Relaxed surfaces of GeCd2Te4 (I-4)

Miller indices refer to the conventional cell with roughly a = 6.2 Å, c = 12.2 Å. A slab's termination, or an adsorbate's site, needn't be the most stable one. Unless it was free, the lattice is the bulk crystal's, which may come from another functional.

A (100) slab (8 Cd, 4 Ge and 16 Te atoms), relaxed in r2SCAN:
28
Lattice="6.195 0 0 0 12.3219 0 0 0 27.3476" pbc="T T F"
Te 3.914 10.218 7.293
Te 2.093 8.121 7.49
Ge 3.6 6.127 8.875
Cd 6.076 9.137 9.016
Cd 3.396 11.726 9.604
Te 1.54 4.787 10.079
Te 4.907 1.573 10.429
Te 4.372 7.826 10.779
Te 1.327 10.608 11.016
Cd 3.052 3.275 11.916
Cd 0.171 6.277 12.05
Ge 6.126 0.116 12.245
Te 4.535 10.809 13.529
Te 1.276 1.817 13.653
Te 1.821 7.978 13.694
Te 4.757 4.648 13.818
Ge 3.167 6.277 15.103
Cd 2.927 0.116 15.298
Cd 0.045 9.436 15.431
Te 1.77 4.447 16.332
Te 4.92 1.665 16.569
Te 4.385 7.734 16.918
Te 1.557 10.948 17.269
Cd 5.897 5.565 17.744
Cd 3.216 2.976 18.332
Ge 5.692 12.288 18.473
Te 1.004 1.96 19.858
Te 5.379 4.057 20.054

A (001) slab (12 Cd, 6 Ge and 24 Te atoms), relaxed in r2SCAN with the first 24 atoms held:
42
Lattice="6.195 0 0 0 12.39 0 0 0 32.8629" pbc="T T F"
Te 4.357 1.491 11.9
Te 1.838 4.704 11.9
Te 4.357 7.686 11.9
Te 1.838 10.899 11.9
Cd 0 3.098 13.351
Cd 0 9.293 13.351
Te 1.607 1.26 14.801
Te 4.588 4.935 14.801
Te 1.607 7.455 14.801
Te 4.588 11.13 14.801
Ge 0 0 16.431
Cd 3.098 3.098 16.431
Ge 0 6.195 16.431
Cd 3.098 9.293 16.431
Te 4.935 1.607 18.061
Te 1.26 4.588 18.061
Te 4.935 7.802 18.061
Te 1.26 10.783 18.061
Cd 3.098 0 19.512
Cd 3.098 6.195 19.512
Te 1.491 1.838 20.962
Te 4.704 4.357 20.962
Te 1.491 8.033 20.962
Te 4.704 10.552 20.962
Cd 3.099 0 8.448
Te 4.596 4.467 8.577
Te 1.6 7.923 8.577
Te 1.358 1.992 8.654
Te 4.838 10.398 8.655
Cd 0 6.195 10.179
Cd 0.001 0.001 10.334
Ge 3.175 3.213 10.26
Ge 3.02 9.177 10.26
Cd 6.07 0.199 22.587
Cd 0.129 5.994 22.586
Ge 3.097 9.292 22.555
Ge 3.098 3.097 22.673
Te 4.217 7.516 24.191
Te 1.977 11.066 24.193
Te 4.421 1.613 24.305
Te 1.774 4.577 24.306
Cd 6.194 9.292 24.372

A (103) slab (8 Cd, 4 Ge and 16 Te atoms), relaxed in r2SCAN with the first 11 atoms held:
28
Lattice="6.195 0 0 -3.0975 11.1494 0 0 0 27.1752" pbc="T T F"
Te 1.26 6.37 11.491
Cd 3.098 8.511 11.812
Te 1.491 10.844 12.006
Ge 0 1.646 12.668
Te 4.935 3.886 13.139
Te -1.491 7.781 14.037
Cd 0 10.213 14.38
Te 1.26 1.207 14.914
Cd 3.098 3.348 15.235
Te 1.491 5.681 15.429
Ge 3.098 7.632 16.091
Te 1.431 7.038 7.132
Te 4.374 0.527 7.467
Cd 2.59 9.39 8.083
Te 4.577 4.85 8.581
Cd -0.395 2.33 8.818
Ge 0.001 6.81 9.191
Te -1.257 9.071 9.74
Te 1.661 1.779 10.646
Cd 3.076 4.279 10.894
Te 1.907 9.934 16.571
Te 4.697 2.564 17.494
Cd -0.016 5.104 17.777
Cd -0.313 9.526 18.132
Te -1.858 7.213 18.395
Ge 2.682 2.601 19.045
Te 1.602 0.435 19.593
Te 1.623 4.591 20.074

A (101) slab (6 Cd, 3 Ge and 12 Te atoms), relaxed in r2SCAN with the first 9 atoms held:
21
Lattice="6.195 0 0 -3.0975 6.8958 0 0 0 30.3848" pbc="T T F"
Te -1.838 4.848 12.125
Cd 0 2.722 12.725
Te 4.704 0.44 13.634
Te 1.838 3.508 14.789
Ge 3.098 1.33 15.492
Te -1.607 6.204 15.886
Cd 0 4.083 16.876
Te 4.357 2.065 17.66
Cd 3.098 6.835 18.26
Te 4.035 3.11 7.701
Cd 0.127 4.218 8.482
Te 1.809 6.251 9.151
Ge 3.104 4.057 9.959
Te 1.386 2.066 10.335
Cd 0.045 6.854 11.358
Te 1.622 4.543 19.101
Te 1.872 0.653 20.296
Ge -0.026 5.303 21.022
Te 4.486 3.412 21.406
Cd -0.418 1.005 21.864
Te 1.332 5.858 23.114
